Relaxed structures from a DFT study of Co substituting for Mo at the (112)[1-10] symmetric tilt grain boundary in C11b MoSi2

They can include metastable forms and reference structures, such as a clean host or a free molecule. Learned potentials proposed many of the starting structures, and made any amorphous part.

A periodic cell (CoMo26Si54, net moment 1.7 μB), relaxed in r2SCAN:
81
Lattice="9.6053 0 0 0 9.6053 0 4.8027 4.8027 11.7272" pbc="T T T"
Mo 3.195 3.185 0.001
Mo 6.404 3.185 0.001
Mo 9.602 3.191 0.001
Mo 3.195 6.394 0.001
Mo 6.404 6.394 0.001
Mo 9.602 6.387 0.001
Mo 3.202 9.592 0.001
Mo 6.398 9.592 0.001
Co 9.602 9.593 0.002
Si 1.588 1.578 1.273
Si 4.799 1.596 1.294
Si 8.01 1.579 1.274
Si 1.606 4.79 1.293
Si 4.799 4.79 1.282
Si 7.993 4.79 1.294
Si 1.588 8.001 1.273
Si 4.799 7.983 1.293
Si 8.011 8.001 1.273
Si 3.196 3.185 2.621
Si 6.404 3.185 2.621
Si 9.602 3.192 2.616
Si 3.196 6.393 2.62
Si 6.404 6.393 2.621
Si 9.602 6.387 2.616
Si 3.202 9.592 2.616
Si 6.397 9.592 2.616
Si 9.602 9.592 2.63
Mo 4.799 4.79 3.909
Mo 8.001 4.79 3.912
Mo 11.203 4.79 3.912
Mo 4.799 7.991 3.912
Mo 8.007 7.997 3.896
Mo 11.197 7.997 3.896
Mo 4.799 11.193 3.912
Mo 8.007 11.187 3.896
Mo 11.197 11.187 3.896
Si 3.197 3.187 5.197
Si 6.402 3.187 5.197
Si 9.602 3.189 5.197
Si 3.197 6.392 5.197
Si 6.402 6.392 5.197
Si 9.602 6.39 5.197
Si 3.199 9.592 5.197
Si 6.399 9.592 5.197
Si 9.602 9.592 5.2
Si 4.8 4.789 6.529
Si 8.002 4.79 6.532
Si 11.202 4.79 6.532
Si 4.799 7.992 6.532
Si 8 7.99 6.532
Si 11.204 7.99 6.532
Si 4.799 11.192 6.532
Si 8 11.194 6.532
Si 11.204 11.194 6.532
Mo 6.394 6.385 7.833
Mo 9.602 6.391 7.817
Mo 12.81 6.385 7.833
Mo 6.401 9.592 7.817
Mo 9.602 9.592 7.82
Mo 12.803 9.592 7.817
Mo 6.394 12.8 7.833
Mo 9.602 12.794 7.817
Mo 12.81 12.8 7.833
Si 4.799 4.79 9.099
Si 8.005 4.79 9.113
Si 11.199 4.79 9.113
Si 4.799 7.995 9.113
Si 7.998 7.988 9.108
Si 11.206 7.988 9.109
Si 4.799 11.19 9.113
Si 7.998 11.196 9.108
Si 11.206 11.196 9.108
Si 9.602 6.399 10.436
Si 6.409 9.592 10.436
Si 9.602 9.592 10.447
Si 12.795 9.592 10.436
Si 9.602 12.785 10.436
Si 6.391 6.381 10.456
Si 12.813 6.381 10.456
Si 6.39 12.804 10.455
Si 12.813 12.804 10.456

A periodic cell (CoMo55Si112), relaxed in r2SCAN with the first 20 atoms held:
168
Lattice="9.056 0 0 4.528 9.0347 0 0 0 28.2001" pbc="T T T"
Mo 1.132 0.516 0
Mo 5.66 0.516 0
Mo 5.66 5.033 0
Mo 10.188 5.033 0
Si 3.396 4.014 1.13
Si 7.924 4.014 1.13
Si 7.924 8.532 1.13
Si 12.452 8.532 1.13
Si 5.66 2.734 1.343
Si 10.188 2.734 1.343
Si 5.66 7.251 1.343
Si 10.188 7.251 1.343
Si 5.66 2.734 26.857
Si 10.188 2.734 26.857
Si 5.66 7.251 26.857
Si 10.188 7.251 26.857
Si 3.396 4.014 27.07
Si 7.924 4.014 27.07
Si 7.924 8.532 27.07
Si 12.452 8.532 27.07
Mo 3.396 1.69 2.204
Mo 7.924 1.69 2.204
Mo 3.396 6.207 2.204
Mo 7.924 6.207 2.204
Si 1.132 0.555 2.745
Si 5.66 0.555 2.746
Si 5.66 5.073 2.746
Si 10.188 5.074 2.746
Si 3.396 3.953 3.558
Si 7.923 3.953 3.558
Si 7.924 8.468 3.558
Si 12.451 8.468 3.558
Mo 5.66 2.816 4.095
Mo 10.188 2.816 4.094
Mo 5.66 7.333 4.094
Mo 10.188 7.334 4.095
Si 3.397 1.695 4.744
Si 7.923 1.695 4.744
Si 3.395 6.214 4.746
Si 7.924 6.214 4.746
Si 1.131 0.541 5.41
Si 5.659 0.545 5.415
Si 5.659 5.062 5.415
Si 10.187 5.062 5.413
Mo 3.395 3.948 6.092
Mo 7.924 3.948 6.092
Mo 7.926 8.463 6.093
Mo 12.449 8.463 6.093
Si 5.659 2.828 6.707
Si 10.187 2.825 6.697
Si 5.659 7.341 6.705
Si 10.187 7.344 6.709
Si 3.397 1.677 7.394
Si 7.922 1.677 7.394
Si 3.397 6.193 7.402
Si 7.921 6.193 7.402
Mo 1.131 0.556 8.01
Mo 5.659 0.557 8.023
Mo 5.659 5.076 8.02
Mo 10.187 5.068 8.031
Si 3.399 3.955 8.696
Si 7.92 3.955 8.696
Si 7.924 8.472 8.694
Si 12.45 8.472 8.694
Si 10.187 2.788 9.316
Si 5.659 2.813 9.364
Si 5.659 7.322 9.369
Si 10.187 7.333 9.372
Mo 3.387 1.694 10.007
Mo 7.931 1.694 10.007
Mo 3.386 6.191 10.022
Mo 7.932 6.191 10.022
Si 1.131 0.56 10.523
Si 10.187 5.074 10.541
Si 5.659 0.555 10.557
Si 5.659 5.076 10.56
Si 3.351 3.928 11.386
Si 7.967 3.928 11.386
Si 7.927 8.474 11.367
Si 12.447 8.474 11.367
Co 10.188 2.709 11.657
Mo 5.659 2.826 11.903
Mo 10.187 7.307 11.904
Mo 5.659 7.383 11.909
Si 3.38 1.817 12.75
Si 7.939 1.817 12.75
Si 3.389 6.291 12.781
Si 7.93 6.291 12.781
Si 1.131 0.594 12.931
Si 10.187 4.737 12.907
Si 5.659 0.486 12.966
Si 5.659 5.038 12.972
Mo 3.5 4.046 14.127
Mo 7.818 4.046 14.128
Mo 7.912 8.547 14.084
Mo 12.462 8.547 14.084
Si 1.131 0.525 15.209
Si 5.659 0.528 15.227
Si 5.659 5.022 15.249
Si 10.187 5.037 15.172
Si 3.405 1.81 15.439
Si 7.914 1.81 15.439
Si 3.395 6.318 15.432
Si 7.923 6.318 15.432
Mo 5.659 2.824 16.325
Mo 10.187 2.841 16.291
Mo 5.659 7.367 16.294
Mo 10.187 7.355 16.275
Si 3.399 3.975 16.844
Si 7.92 3.975 16.844
Si 7.922 8.491 16.838
Si 12.452 8.491 16.838
Si 1.131 0.577 17.643
Si 10.187 5.091 17.634
Si 5.659 0.575 17.651
Si 5.659 5.094 17.658
Mo 3.394 1.708 18.19
Mo 7.925 1.708 18.191
Mo 3.393 6.229 18.188
Mo 7.925 6.229 18.187
Si 10.187 2.828 18.833
Si 5.659 7.349 18.837
Si 10.187 7.344 18.829
Si 5.659 2.827 18.852
Si 3.394 3.978 19.507
Si 7.924 3.978 19.507
Si 7.923 8.495 19.505
Si 12.452 8.495 19.505
Mo 1.131 0.574 20.185
Mo 5.66 0.574 20.184
Mo 5.659 5.093 20.187
Mo 10.187 5.091 20.18
Si 3.394 1.694 20.799
Si 7.925 1.694 20.799
Si 3.395 6.213 20.798
Si 7.924 6.213 20.798
Si 5.66 2.841 21.495
Si 10.187 2.842 21.491
Si 5.66 7.36 21.493
Si 10.188 7.358 21.491
Mo 3.395 3.962 22.11
Mo 7.924 3.962 22.11
Mo 7.924 8.478 22.109
Mo 12.451 8.478 22.109
Si 1.132 0.558 22.784
Si 5.66 0.558 22.785
Si 5.66 5.076 22.786
Si 10.188 5.075 22.783
Si 3.396 1.707 23.454
Si 7.924 1.707 23.454
Si 3.395 6.224 23.454
Si 7.924 6.224 23.454
Mo 5.66 2.825 24.108
Mo 10.188 2.825 24.107
Mo 5.66 7.343 24.108
Mo 10.188 7.343 24.107
Si 3.396 3.96 24.642
Si 7.924 3.96 24.642
Si 7.924 8.477 24.642
Si 12.452 8.477 24.642
Si 10.188 5.079 25.45
Si 1.132 0.562 25.45
Si 5.66 0.561 25.451
Si 5.66 5.079 25.451
Mo 3.396 1.694 25.998
Mo 7.924 1.694 25.998
Mo 3.396 6.212 25.998
Mo 7.924 6.212 25.998

A periodic cell (CoMo55Si112, net moment 2.5 μB), relaxed in r2SCAN with the first 20 atoms held:
168
Lattice="9.056 0 0 4.528 9.0347 0 0 0 28.2001" pbc="T T T"
Mo 1.132 0.516 0
Mo 5.66 0.516 0
Mo 5.66 5.033 0
Mo 10.188 5.033 0
Si 3.396 4.014 1.13
Si 7.924 4.014 1.13
Si 7.924 8.532 1.13
Si 12.452 8.532 1.13
Si 5.66 2.734 1.343
Si 10.188 2.734 1.343
Si 5.66 7.251 1.343
Si 10.188 7.251 1.343
Si 5.66 2.734 26.857
Si 10.188 2.734 26.857
Si 5.66 7.251 26.857
Si 10.188 7.251 26.857
Si 3.396 4.014 27.07
Si 7.924 4.014 27.07
Si 7.924 8.532 27.07
Si 12.452 8.532 27.07
Mo 3.396 1.692 2.202
Mo 7.924 1.692 2.202
Mo 3.396 6.21 2.202
Mo 7.924 6.21 2.202
Si 1.132 0.558 2.746
Si 5.66 0.558 2.746
Si 5.66 5.075 2.746
Si 10.188 5.075 2.746
Si 3.396 3.956 3.557
Si 7.923 3.956 3.556
Si 7.923 8.473 3.556
Si 12.451 8.473 3.557
Mo 5.66 2.82 4.091
Mo 10.188 2.82 4.091
Mo 5.66 7.338 4.091
Mo 10.188 7.338 4.091
Si 3.395 1.701 4.743
Si 7.924 1.701 4.744
Si 3.395 6.218 4.744
Si 7.923 6.218 4.743
Si 1.132 0.55 5.412
Si 5.659 0.55 5.412
Si 5.659 5.069 5.412
Si 10.187 5.069 5.412
Mo 3.395 3.953 6.09
Mo 7.923 3.954 6.089
Mo 7.923 8.471 6.089
Mo 12.451 8.471 6.091
Si 5.659 2.832 6.702
Si 10.187 2.832 6.702
Si 5.659 7.35 6.704
Si 10.187 7.35 6.704
Si 3.395 1.684 7.398
Si 7.923 1.685 7.398
Si 3.395 6.2 7.396
Si 7.923 6.203 7.396
Mo 1.129 0.562 8.013
Mo 5.661 0.562 8.013
Mo 5.658 5.083 8.011
Mo 10.188 5.083 8.011
Si 3.395 3.966 8.693
Si 7.923 3.969 8.688
Si 7.923 8.486 8.692
Si 12.451 8.483 8.692
Si 5.658 2.816 9.351
Si 10.187 2.816 9.351
Si 5.659 7.333 9.358
Si 10.187 7.333 9.358
Mo 3.395 1.698 10.009
Mo 7.923 1.694 10.009
Mo 3.395 6.205 10.028
Mo 7.923 6.221 10.006
Si 1.131 0.559 10.548
Si 5.659 0.559 10.548
Si 5.667 5.074 10.547
Si 10.179 5.074 10.547
Si 3.395 3.951 11.363
Si 7.923 3.966 11.354
Si 7.923 8.48 11.363
Si 12.451 8.473 11.365
Mo 5.673 2.819 11.88
Mo 10.173 2.819 11.88
Mo 5.659 7.333 11.902
Mo 10.187 7.333 11.902
Si 3.395 1.839 12.774
Si 7.923 1.769 12.756
Si 3.395 6.285 12.754
Si 7.923 6.296 12.757
Si 1.145 0.512 12.971
Si 5.645 0.512 12.97
Si 5.672 5.016 12.979
Si 10.173 5.017 12.979
Co 3.394 4.01 14.098
Mo 7.922 3.974 14.101
Mo 7.922 8.533 14.1
Mo 12.45 8.5 14.1
Si 1.145 0.512 15.23
Si 5.644 0.512 15.229
Si 5.673 5.017 15.221
Si 10.172 5.017 15.221
Si 3.395 1.839 15.425
Si 7.923 1.769 15.444
Si 3.395 6.285 15.446
Si 7.923 6.296 15.443
Mo 5.673 2.819 16.32
Mo 10.172 2.819 16.32
Mo 5.659 7.333 16.298
Mo 10.187 7.334 16.298
Si 3.395 3.951 16.836
Si 7.923 3.966 16.846
Si 7.923 8.48 16.837
Si 12.451 8.473 16.835
Si 1.131 0.559 17.652
Si 5.659 0.559 17.652
Si 5.667 5.074 17.653
Si 10.179 5.074 17.653
Mo 3.395 1.698 18.191
Mo 7.923 1.694 18.191
Mo 3.395 6.205 18.172
Mo 7.923 6.221 18.194
Si 5.658 2.816 18.849
Si 10.187 2.816 18.849
Si 5.659 7.333 18.842
Si 10.187 7.333 18.842
Si 3.395 3.966 19.507
Si 7.923 3.969 19.512
Si 7.923 8.486 19.508
Si 12.451 8.483 19.508
Mo 1.129 0.562 20.187
Mo 5.661 0.562 20.187
Mo 5.658 5.083 20.189
Mo 10.188 5.083 20.189
Si 3.395 1.684 20.802
Si 7.923 1.685 20.802
Si 3.395 6.2 20.804
Si 7.923 6.203 20.804
Si 5.659 2.832 21.498
Si 10.187 2.832 21.498
Si 5.659 7.35 21.496
Si 10.187 7.35 21.496
Mo 3.395 3.953 22.11
Mo 7.923 3.954 22.111
Mo 7.923 8.471 22.111
Mo 12.451 8.471 22.109
Si 1.132 0.551 22.788
Si 5.659 0.55 22.788
Si 5.659 5.069 22.788
Si 10.187 5.069 22.788
Si 3.395 1.701 23.457
Si 7.923 1.701 23.456
Si 3.395 6.218 23.456
Si 7.923 6.218 23.457
Mo 5.659 2.82 24.109
Mo 10.187 2.82 24.109
Mo 5.659 7.338 24.109
Mo 10.188 7.338 24.109
Si 3.396 3.956 24.643
Si 7.923 3.956 24.644
Si 7.923 8.473 24.644
Si 12.451 8.473 24.643
Si 1.132 0.558 25.453
Si 5.66 0.558 25.454
Si 5.66 5.076 25.454
Si 10.188 5.076 25.454
Mo 3.396 1.692 25.998
Mo 7.924 1.692 25.998
Mo 3.396 6.21 25.998
Mo 7.924 6.21 25.998

A slab (CoMo55Si112), relaxed in r2SCAN with the first 20 atoms held:
168
Lattice="9.056 0 0 4.528 9.0347 0 0 0 40.27" pbc="T T F"
Si 5.659 2.78 17.809
Si 10.187 2.78 17.809
Si 5.659 7.297 17.809
Si 10.187 7.297 17.809
Si 3.395 4.061 18.023
Si 7.923 4.061 18.023
Si 7.923 8.578 18.023
Si 12.451 8.578 18.023
Mo 1.131 0.563 19.155
Mo 5.659 0.563 19.155
Mo 5.659 5.081 19.155
Mo 10.187 5.081 19.155
Si 3.395 4.065 20.284
Si 7.923 4.065 20.284
Si 7.923 8.582 20.284
Si 12.451 8.582 20.284
Si 5.659 2.782 20.499
Si 10.187 2.782 20.499
Si 5.659 7.3 20.499
Si 10.187 7.3 20.499
Si 3.39 6.635 6.506
Si 7.93 6.637 6.505
Si 3.158 2.05 6.589
Si 8.161 2.054 6.588
Mo 5.66 2.835 7.276
Mo 5.66 7.328 7.279
Mo 10.188 7.369 7.294
Co 10.188 2.817 7.638
Si 3.36 3.967 7.926
Si 7.96 3.968 7.927
Si 7.919 8.557 7.865
Si 12.457 8.555 7.868
Si 1.132 0.629 8.414
Si 5.66 5.114 8.419
Si 10.188 5.113 8.392
Si 5.66 0.619 8.451
Mo 3.382 1.738 9.211
Mo 7.938 1.738 9.211
Mo 3.386 6.24 9.175
Mo 7.934 6.24 9.175
Si 5.66 2.853 9.791
Si 5.66 7.366 9.787
Si 10.188 7.37 9.796
Si 10.188 2.852 9.886
Si 3.401 4.002 10.47
Si 7.919 4.002 10.47
Si 7.921 8.514 10.451
Si 12.455 8.514 10.451
Mo 1.132 0.593 11.141
Mo 5.66 0.604 11.131
Mo 5.66 5.122 11.127
Mo 10.188 5.121 11.128
Si 3.393 1.723 11.768
Si 7.927 1.723 11.768
Si 3.397 6.247 11.755
Si 7.923 6.247 11.755
Si 5.66 2.872 12.444
Si 5.66 7.387 12.444
Si 10.188 7.394 12.442
Si 10.188 2.869 12.466
Mo 3.395 3.999 13.076
Mo 7.924 3.999 13.076
Mo 7.926 8.511 13.076
Mo 12.449 8.511 13.076
Si 1.131 0.594 13.728
Si 5.659 0.599 13.727
Si 5.659 5.117 13.728
Si 10.187 5.119 13.729
Si 3.396 1.743 14.413
Si 7.922 1.743 14.413
Si 3.395 6.262 14.409
Si 7.924 6.262 14.409
Mo 5.659 2.867 15.065
Mo 10.187 2.867 15.067
Mo 5.659 7.383 15.066
Mo 10.187 7.383 15.066
Si 3.396 4.003 15.599
Si 7.923 4.003 15.599
Si 7.923 8.518 15.597
Si 12.451 8.518 15.597
Si 1.131 0.604 16.402
Si 5.659 0.604 16.401
Si 5.659 5.122 16.401
Si 10.187 5.123 16.402
Mo 3.395 1.739 16.956
Mo 7.923 1.739 16.956
Mo 3.395 6.257 16.955
Mo 7.923 6.257 16.955
Mo 3.395 1.741 21.355
Mo 7.923 1.741 21.355
Mo 3.395 6.259 21.355
Mo 7.923 6.259 21.355
Si 1.131 0.607 21.903
Si 5.659 0.607 21.903
Si 5.659 5.125 21.903
Si 10.187 5.125 21.903
Si 3.395 4.005 22.71
Si 7.923 4.005 22.71
Si 7.923 8.522 22.71
Si 12.451 8.522 22.71
Mo 5.659 2.869 23.245
Mo 10.187 2.869 23.245
Mo 5.659 7.387 23.245
Mo 10.187 7.387 23.245
Si 3.395 1.749 23.897
Si 7.923 1.749 23.897
Si 3.395 6.267 23.897
Si 7.923 6.267 23.897
Si 1.131 0.601 24.573
Si 5.659 0.601 24.573
Si 5.659 5.119 24.573
Si 10.187 5.119 24.573
Mo 3.395 4.003 25.239
Mo 7.923 4.003 25.239
Mo 7.923 8.52 25.239
Mo 12.451 8.52 25.239
Si 5.659 2.88 25.86
Si 10.187 2.88 25.86
Si 5.659 7.397 25.86
Si 10.187 7.397 25.86
Si 3.395 1.732 26.546
Si 7.923 1.732 26.546
Si 3.395 6.25 26.546
Si 7.923 6.25 26.546
Mo 1.131 0.613 27.176
Mo 5.659 0.613 27.176
Mo 5.659 5.13 27.176
Mo 10.187 5.13 27.176
Si 3.395 4.005 27.838
Si 7.923 4.005 27.838
Si 7.923 8.523 27.838
Si 12.451 8.523 27.838
Si 5.659 2.858 28.502
Si 10.187 2.858 28.502
Si 5.659 7.375 28.502
Si 10.187 7.375 28.502
Mo 3.395 1.736 29.139
Mo 7.923 1.736 29.139
Mo 3.395 6.254 29.139
Mo 7.923 6.254 29.139
Si 1.131 0.611 29.79
Si 5.659 0.611 29.79
Si 5.659 5.128 29.79
Si 10.187 5.128 29.79
Si 3.395 3.983 30.468
Si 7.923 3.983 30.468
Si 7.923 8.5 30.468
Si 12.451 8.5 30.468
Mo 5.659 2.868 31.075
Mo 10.187 2.868 31.075
Mo 5.659 7.385 31.075
Mo 10.187 7.385 31.075
Si 3.395 1.735 31.846
Si 7.923 1.735 31.846
Si 3.395 6.252 31.846
Si 7.923 6.252 31.846
Si 1.131 0.611 32.333
Si 5.659 0.611 32.333
Si 5.659 5.129 32.333
Si 10.187 5.129 32.333
Mo 3.395 3.946 32.977
Mo 7.923 3.946 32.977
Mo 7.923 8.464 32.977
Mo 12.451 8.464 32.977
Si 5.659 3.278 33.771
Si 10.187 3.278 33.771
Si 5.659 7.794 33.77
Si 10.187 7.794 33.77

A slab (CoMo55Si112), relaxed in r2SCAN with the first 20 atoms held:
168
Lattice="9.056 0 0 4.528 9.0347 0 0 0 40.27" pbc="T T F"
Si 5.659 2.78 17.809
Si 10.187 2.78 17.809
Si 5.659 7.297 17.809
Si 10.187 7.297 17.809
Si 3.395 4.061 18.023
Si 7.923 4.061 18.023
Si 7.923 8.578 18.023
Si 12.451 8.578 18.023
Mo 1.131 0.563 19.155
Mo 5.659 0.563 19.155
Mo 5.659 5.081 19.155
Mo 10.187 5.081 19.155
Si 3.395 4.065 20.284
Si 7.923 4.065 20.284
Si 7.923 8.582 20.284
Si 12.451 8.582 20.284
Si 5.659 2.782 20.499
Si 10.187 2.782 20.499
Si 5.659 7.3 20.499
Si 10.187 7.3 20.499
Si 3.394 2.139 6.498
Si 7.922 2.139 6.498
Si 3.394 6.656 6.498
Si 7.922 6.656 6.498
Mo 5.659 2.809 7.292
Mo 10.186 2.809 7.292
Mo 5.659 7.327 7.292
Mo 10.187 7.327 7.292
Si 3.395 3.994 7.931
Si 7.923 3.994 7.931
Si 7.923 8.511 7.931
Si 12.451 8.511 7.931
Si 1.131 0.598 8.425
Si 5.659 0.598 8.425
Si 5.659 5.115 8.425
Si 10.187 5.115 8.425
Mo 3.395 1.732 9.191
Mo 7.923 1.732 9.191
Mo 3.395 6.249 9.191
Mo 7.923 6.249 9.191
Si 5.659 2.846 9.805
Si 10.187 2.846 9.805
Si 5.659 7.364 9.805
Si 10.187 7.364 9.805
Si 3.395 3.994 10.47
Si 7.923 3.994 10.47
Si 7.923 8.511 10.47
Si 12.451 8.511 10.47
Mo 1.131 0.601 11.131
Mo 5.659 0.601 11.131
Mo 5.659 5.119 11.131
Mo 10.187 5.119 11.131
Si 3.395 1.725 11.763
Si 7.923 1.725 11.763
Si 3.395 6.242 11.763
Si 7.923 6.242 11.763
Si 5.659 2.868 12.448
Si 10.186 2.868 12.448
Si 5.659 7.385 12.448
Si 10.187 7.385 12.448
Mo 3.395 3.997 13.073
Mo 7.923 3.997 13.073
Mo 7.923 8.514 13.073
Mo 12.451 8.514 13.073
Si 1.131 0.598 13.729
Si 5.659 0.598 13.729
Si 5.659 5.115 13.729
Si 10.187 5.115 13.729
Si 3.395 1.743 14.412
Si 7.923 1.743 14.412
Si 3.395 6.261 14.412
Si 7.923 6.261 14.412
Mo 5.659 2.867 15.064
Mo 10.187 2.867 15.064
Mo 5.659 7.384 15.064
Mo 10.187 7.384 15.064
Si 3.395 4.001 15.598
Si 7.923 4.001 15.598
Si 7.923 8.519 15.598
Si 12.451 8.519 15.598
Si 1.131 0.605 16.402
Si 5.659 0.605 16.402
Si 5.659 5.122 16.402
Si 10.187 5.122 16.402
Mo 3.395 1.738 16.955
Mo 7.923 1.738 16.955
Mo 3.395 6.256 16.955
Mo 7.923 6.256 16.955
Mo 3.395 1.741 21.354
Mo 7.923 1.741 21.354
Mo 3.395 6.26 21.355
Mo 7.923 6.259 21.355
Si 1.131 0.607 21.904
Si 5.659 0.607 21.904
Si 5.659 5.124 21.903
Si 10.187 5.124 21.903
Si 3.395 4.003 22.708
Si 7.923 4.003 22.71
Si 7.923 8.521 22.709
Si 12.451 8.521 22.71
Mo 5.659 2.868 23.244
Mo 10.187 2.868 23.244
Mo 5.659 7.385 23.245
Mo 10.186 7.385 23.245
Si 3.395 1.747 23.896
Si 7.923 1.747 23.897
Si 3.395 6.265 23.897
Si 7.923 6.264 23.898
Si 1.131 0.599 24.576
Si 5.659 0.599 24.576
Si 5.659 5.118 24.572
Si 10.186 5.118 24.572
Mo 3.395 4.001 25.236
Mo 7.923 4 25.238
Mo 7.923 8.517 25.238
Mo 12.45 8.517 25.238
Si 5.66 2.877 25.859
Si 10.186 2.877 25.859
Si 5.658 7.396 25.863
Si 10.187 7.396 25.863
Si 3.395 1.726 26.548
Si 7.923 1.73 26.548
Si 7.923 6.248 26.546
Si 3.395 6.25 26.545
Mo 1.128 0.606 27.174
Mo 5.661 0.606 27.174
Mo 5.658 5.128 27.173
Mo 10.187 5.128 27.173
Si 3.395 4.003 27.82
Si 7.923 4.006 27.842
Si 7.923 8.52 27.842
Si 12.451 8.527 27.845
Si 5.656 2.852 28.496
Si 10.19 2.852 28.496
Si 5.66 7.376 28.51
Si 10.186 7.376 28.51
Mo 3.395 1.724 29.13
Mo 7.923 1.735 29.139
Mo 3.395 6.252 29.141
Mo 7.923 6.253 29.143
Si 1.133 0.61 29.811
Si 5.656 0.61 29.812
Si 5.663 5.133 29.791
Si 10.182 5.133 29.791
Si 3.395 3.985 30.386
Si 7.923 3.985 30.481
Si 7.923 8.498 30.485
Si 12.451 8.501 30.475
Mo 5.645 2.87 31.054
Mo 10.2 2.87 31.054
Mo 5.649 7.371 31.091
Mo 10.196 7.371 31.091
Si 7.923 1.751 31.816
Si 3.394 1.761 31.855
Si 3.395 6.246 31.88
Si 7.922 6.246 31.852
Si 5.624 5.096 32.339
Si 10.221 5.097 32.338
Si 1.135 0.654 32.4
Si 5.654 0.656 32.403
Co 3.394 3.949 32.629
Mo 7.923 3.966 32.992
Mo 7.923 8.46 32.99
Mo 12.451 8.502 32.975
Si 5.417 3.178 33.677
Si 10.427 3.183 33.679
Si 5.653 7.767 33.759
Si 10.192 7.769 33.761
